Relaxed point defects in CaNi2Sn (P63/mmc)

Each is one defect in a periodic cell, named by the atoms that it adds and removes. Nearby atoms may have rearranged, and its site needn't be the most stable one. Unless it was free, the lattice is the bulk crystal's, which may come from another functional.

One Ca vacancy (Ca13Ni28Sn14), relaxed in r2SCAN:
55
Lattice="4.3141 0 -9.7823 2.1571 11.2084 0 4.3141 -7.4722 9.7823" pbc="T T T"
Sn 4.316 0.01 -9.741
Ca 6.468 6.232 -7.337
Ni 6.475 8.726 -5.259
Ni 6.491 1.235 -5.167
Ni 4.317 5.004 -5.168
Sn 4.316 0.01 -4.932
Sn 6.465 3.734 -4.931
Sn 4.318 7.487 -4.88
Ni 4.315 2.492 -4.669
Ni 6.469 -1.245 -4.546
Ni 6.472 6.227 -4.545
Ni 4.318 9.974 -4.538
Ca 8.638 4.992 -2.457
Ca 4.324 -2.488 -2.447
Ca 2.158 1.268 -2.446
Ca 6.454 1.256 -2.439
Ca 4.308 4.959 -2.435
Ni 6.477 -1.252 -0.353
Ni 8.631 2.502 -0.355
Ni 6.474 6.228 -0.354
Ni 2.155 -1.244 -0.348
Ni 4.304 2.49 -0.333
Ni 2.157 6.224 -0.349
Ni 8.628 -4.98 -0.22
Sn 6.477 -3.741 0.039
Sn 4.324 -0.01 0.001
Sn 8.631 0.016 -0.014
Sn 6.458 3.733 -0.003
Sn 4.313 7.471 -0.008
Sn 2.147 3.733 0.055
Ni 8.626 -2.468 0.274
Ni 2.174 1.235 0.285
Ni 8.61 4.972 0.275
Ni 4.317 -2.499 0.361
Ni 6.471 1.246 0.365
Ni 4.304 4.982 0.372
Ni 2.159 8.726 0.366
Ca 2.158 -1.245 2.444
Ca 6.476 -1.241 2.444
Ca 8.626 2.492 2.445
Ca 6.466 6.224 2.435
Ca 4.313 2.484 2.453
Ni 4.32 -2.498 4.517
Ni 6.472 1.243 4.535
Ni 4.307 4.98 4.518
Ni 6.454 -6.239 4.606
Sn 6.482 -3.741 4.83
Sn 4.325 -0.01 4.902
Sn 6.458 3.731 4.892
Sn 4.314 7.472 4.885
Ni 4.319 -4.978 5.216
Ni 6.478 -1.253 5.241
Ni 4.306 2.49 5.247
Ca 4.322 -2.517 7.324
Ca 6.474 1.255 7.342

One Ni vacancy (Ca14Ni27Sn14), relaxed in r2SCAN:
55
Lattice="4.3141 0 -9.7823 2.1571 11.2084 0 4.3141 -7.4722 9.7823" pbc="T T T"
Sn 4.307 -0.001 -9.752
Ca 6.471 6.225 -7.327
Ca 4.313 2.492 -7.219
Ni 6.511 1.203 -5.259
Ni 4.329 5.035 -5.264
Ni 6.484 8.74 -5.241
Sn 4.303 0.069 -4.953
Sn 6.417 3.694 -4.957
Sn 6.469 -3.738 -4.865
Sn 4.326 7.516 -4.849
Ni 6.452 -1.225 -4.537
Ni 6.462 6.201 -4.538
Ni 4.321 10.011 -4.522
Ca 4.322 -2.444 -2.453
Ca 2.095 1.217 -2.432
Ca 6.528 1.207 -2.437
Ca 4.315 5.048 -2.441
Ca 8.583 4.964 -2.447
Ni 4.311 2.491 -0.361
Ni 8.627 -4.984 -0.28
Ni 2.153 -1.24 -0.341
Ni 6.474 -1.246 -0.343
Ni 8.626 2.487 -0.338
Ni 2.162 6.227 -0.342
Ni 6.47 6.229 -0.348
Sn 6.47 -3.737 0.004
Sn 4.314 0.006 -0.012
Sn 8.631 -0.005 0.021
Sn 2.161 3.734 0.001
Sn 6.464 3.732 -0.014
Sn 4.316 7.478 0.017
Ni 4.315 -2.486 0.344
Ni 8.629 -2.495 0.355
Ni 2.156 1.245 0.359
Ni 6.47 1.244 0.361
Ni 4.314 4.983 0.352
Ni 8.62 4.98 0.352
Ni 2.156 8.717 0.368
Ca 2.162 -1.246 2.457
Ca 6.475 -1.247 2.457
Ca 4.311 2.482 2.457
Ca 8.619 2.496 2.462
Ca 6.469 6.22 2.45
Ni 6.415 -6.243 4.522
Ni 4.325 -2.515 4.545
Ni 4.289 4.98 4.541
Ni 6.471 1.245 4.56
Sn 6.534 -3.761 4.827
Sn 4.347 -0.033 4.932
Sn 6.425 3.723 4.937
Ni 4.341 -4.975 5.238
Ni 6.508 -1.274 5.257
Ni 4.268 2.473 5.259
Ca 4.351 -2.518 7.337
Ca 6.47 1.247 7.36

One Sn vacancy (Ca14Ni28Sn13, net moment 0.8 μB), relaxed in r2SCAN:
55
Lattice="4.3141 0 -9.7823 2.1571 11.2084 0 4.3141 -7.4722 9.7823" pbc="T T T"
Ni 4.317 -0.005 -9.653
Ca 4.316 2.37 -7.376
Ca 6.467 6.231 -7.379
Ni 6.463 1.234 -5.251
Ni 6.47 8.712 -5.266
Ni 4.316 4.976 -5.242
Sn 6.471 3.728 -4.912
Sn 4.317 7.469 -4.893
Sn 4.309 -0.014 -4.848
Ni 6.473 -1.261 -4.661
Ni 4.314 2.485 -4.559
Ni 6.478 6.221 -4.579
Ni 4.307 9.954 -4.547
Ca 4.394 -2.555 -2.472
Ca 6.437 1.226 -2.454
Ca 8.719 4.914 -2.461
Ca 2.069 1.237 -2.417
Ca 4.324 5.008 -2.442
Ni 6.445 -1.259 -0.368
Ni 4.308 2.448 -0.379
Ni 6.481 6.224 -0.36
Ni 2.171 6.254 -0.392
Ni 8.666 -5.129 -0.334
Ni 8.754 2.543 -0.334
Sn 6.531 -3.785 -0.063
Sn 8.618 0.022 -0.058
Sn 4.234 -0.057 0.038
Sn 2.154 3.734 -0.04
Sn 6.498 3.719 -0.035
Sn 4.311 7.526 0.041
Ni 4.373 -2.545 0.336
Ni 8.639 -2.471 0.313
Ni 2.064 1.21 0.341
Ni 6.435 1.225 0.327
Ni 8.756 4.901 0.265
Ni 4.325 4.976 0.342
Ni 2.134 8.814 0.328
Ca 2.015 -1.182 2.22
Ca 6.47 -1.255 2.416
Ca 4.302 2.476 2.404
Ca 8.726 2.533 2.397
Ca 6.478 6.219 2.408
Ni 4.322 -2.504 4.511
Ni 6.471 1.229 4.542
Ni 4.314 4.968 4.508
Ni 6.479 -6.238 4.555
Sn 4.308 -0.01 4.845
Sn 6.474 3.722 4.836
Sn 4.32 7.459 4.824
Sn 6.476 -3.744 4.871
Ni 4.318 -4.995 5.206
Ni 6.467 -1.25 5.215
Ni 4.314 2.481 5.204
Ca 4.32 -2.489 7.297
Ca 6.429 1.306 7.35
